Relaxed structures: I4/mmm In(110) on I222 Ag2BaSnS4(010)

10 cells of In(110) on 2 of Ag2BaSnS4(010), with [1-11] along [100]; the film is strained by +3.0% and −2.6% in the plane and +0.0% along its normal. The learned potential PET-MAD placed the film on the substrate, for up to three pairs of terminations. DFT then relaxed up to 6 Å on each side of the interface, with the rest of the substrate held and the rest of the film rigid, and the same atoms of each slab alone.

The interface (Ag28Ba14In50S56Sn14), relaxed in r2SCAN+rVV10:
162
Lattice="6.8451 0 0 0 16.1786 0 0 0 50.4" pbc="T T F"
S 4.74 2.489 7.365
S 2.104 5.597 7.363
S 4.74 10.578 7.365
S 2.104 13.687 7.363
Sn 3.424 4.047 8.618
Sn 3.424 12.136 8.618
Ag 6.712 2.587 8.773
Ag 0.138 5.498 8.777
Ag 6.712 10.677 8.773
Ag 0.138 13.588 8.777
Ba 3.425 8.087 8.896
Ba 3.425 16.176 8.896
S 1.956 2.684 10.027
S 4.891 5.408 10.026
S 1.956 10.773 10.027
S 4.891 13.498 10.026
S 5.436 1.387 11.024
S 1.408 6.705 11.024
S 5.436 9.476 11.024
S 1.408 14.795 11.024
Ba 0 4.046 12.348
Ba 0 12.136 12.348
Sn 6.844 0.002 12.393
Ag 3.396 1.523 12.374
Ag 3.451 6.562 12.372
Sn 6.844 8.092 12.393
Ag 3.396 9.612 12.374
Ag 3.451 14.651 12.372
S 1.39 1.379 13.781
S 5.455 6.71 13.781
S 1.39 9.468 13.781
S 5.455 14.8 13.781
S 4.813 2.666 14.573
S 2.032 5.423 14.573
S 4.813 10.755 14.573
S 2.032 13.513 14.573
Ba 3.423 0 15.965
Ag 0 2.521 15.965
Sn 3.423 4.045 15.965
Ag 0 5.568 15.965
Ba 3.423 8.089 15.965
Ag 0 10.611 15.965
Sn 3.423 12.134 15.965
Ag 0 13.657 15.965
S 2.032 2.666 17.356
S 4.813 5.423 17.356
S 2.032 10.755 17.356
S 4.813 13.513 17.356
S 5.455 1.379 18.148
S 1.39 6.71 18.148
S 5.455 9.468 18.148
S 1.39 14.8 18.148
Sn 0 0 19.54
Ag 3.423 1.523 19.54
Ba 0 4.045 19.54
Ag 3.423 6.566 19.54
Sn 0 8.089 19.54
Ag 3.423 9.613 19.54
Ba 0 12.134 19.54
Ag 3.423 14.655 19.54
S 1.39 1.379 20.931
S 5.455 6.71 20.931
S 1.39 9.468 20.931
S 5.455 14.8 20.931
S 4.813 2.666 21.724
S 2.032 5.423 21.724
S 4.813 10.755 21.724
S 2.032 13.513 21.724
Ba 3.423 0 23.115
Ag 0 2.521 23.115
Sn 3.423 4.045 23.115
Ag 0 5.568 23.115
Ba 3.423 8.089 23.115
Ag 0 10.611 23.115
Sn 3.423 12.134 23.115
Ag 0 13.657 23.115
S 2.032 2.666 24.506
S 4.813 5.423 24.506
S 2.032 10.755 24.506
S 4.813 13.513 24.506
S 5.455 1.379 25.299
S 1.39 6.71 25.299
S 5.455 9.468 25.299
S 1.39 14.8 25.299
Ag 3.41 1.501 26.645
Ag 3.469 14.672 26.633
Sn 0.033 0.025 26.691
Ba 6.834 4.044 26.714
Ag 3.438 6.567 26.669
Sn 0.007 8.094 26.704
Ag 3.407 9.576 26.654
Ba 6.843 12.125 26.683
S 5.489 14.793 28.048
S 1.415 1.433 28.062
S 5.452 6.694 28.08
S 1.404 9.504 28.063
S 1.974 13.519 28.845
S 1.86 5.412 28.981
S 5.084 10.715 29.048
S 5.076 2.704 29.12
Ba 3.459 0.041 30.066
Ba 3.402 8.111 30.105
Sn 3.462 12.125 30.127
Sn 3.385 4.019 30.233
Ag 0.123 13.647 30.439
Ag 0.028 5.484 30.659
Ag 6.486 10.645 31.171
Ag 6.376 2.567 31.313
S 4.734 13.71 31.447
S 2.111 2.451 31.563
S 4.563 5.61 31.623
S 2.177 10.671 31.564
In 0.929 14.434 33.153
In 0.868 6.283 33.297
In 6.07 8.845 33.31
In 6.075 0.723 33.376
In 6.152 11.937 33.745
In 3.09 8.447 33.9
In 3.727 15.056 33.855
In 3.179 2.134 34.008
In 6.261 3.679 34.017
In 3.032 11.749 33.977
In 3.537 5.092 34.229
In 1.271 0.376 35.741
In 5.507 6.715 35.745
In 1.148 10.104 35.846
In 4.793 9.995 36.085
In 1.399 13.372 36.122
In 4.898 0.669 36.24
In 1.386 3.614 36.249
In 1.698 6.933 36.23
In 4.918 13.465 36.153
In 3.164 2.098 38.378
In 6.586 2.098 38.378
In 3.164 5.334 38.378
In 6.586 5.334 38.378
In 3.164 8.569 38.378
In 6.586 8.569 38.378
In 3.164 11.805 38.378
In 6.586 11.805 38.378
In 3.164 15.041 38.378
In 6.586 15.041 38.378
In 1.454 0.475 40.713
In 4.876 0.475 40.713
In 1.454 3.71 40.713
In 4.876 3.71 40.713
In 1.454 6.946 40.713
In 4.876 6.946 40.713
In 1.454 10.182 40.713
In 4.876 10.182 40.713
In 1.454 13.418 40.713
In 4.876 13.418 40.713
In 3.165 2.096 43.049
In 6.588 2.096 43.049
In 3.165 5.332 43.049
In 6.588 5.332 43.049
In 3.165 8.568 43.049
In 6.588 8.568 43.049
In 3.165 11.804 43.049
In 6.588 11.804 43.049
In 3.165 15.039 43.049
In 6.588 15.039 43.049

The strained slab of I4/mmm In(110) alone (In50), relaxed in r2SCAN+rVV10:
50
Lattice="6.8451 0 0 0 16.1786 0 0 0 22.4" pbc="T T F"
In 3.217 2.11 6.385
In 6.648 2.107 6.383
In 3.219 5.347 6.383
In 6.647 5.342 6.385
In 3.218 8.583 6.385
In 6.635 8.578 6.383
In 3.223 11.817 6.384
In 6.638 11.814 6.384
In 6.643 15.049 6.384
In 3.217 15.053 6.383
In 1.509 0.49 8.711
In 4.932 0.491 8.706
In 1.51 3.728 8.712
In 4.932 3.725 8.706
In 1.51 6.965 8.709
In 4.932 6.96 8.708
In 1.499 10.199 8.705
In 4.923 10.197 8.713
In 1.512 13.433 8.708
In 4.933 13.435 8.709
In 3.22 2.106 11.2
In 6.643 2.106 11.2
In 3.22 5.342 11.2
In 6.643 5.342 11.2
In 3.22 8.577 11.2
In 6.643 8.577 11.2
In 3.22 11.813 11.2
In 6.643 11.813 11.2
In 3.22 15.049 11.2
In 6.643 15.049 11.2
In 1.51 0.483 13.535
In 4.933 0.483 13.535
In 1.51 3.718 13.535
In 4.933 3.718 13.535
In 1.51 6.954 13.535
In 4.933 6.954 13.535
In 1.51 10.19 13.535
In 4.933 10.19 13.535
In 1.51 13.426 13.535
In 4.933 13.426 13.535
In 3.222 2.105 15.871
In 6.644 2.105 15.871
In 3.222 5.34 15.871
In 6.644 5.34 15.871
In 3.222 8.576 15.871
In 6.644 8.576 15.871
In 3.222 11.812 15.871
In 6.644 11.812 15.871
In 3.222 15.047 15.871
In 6.644 15.047 15.871
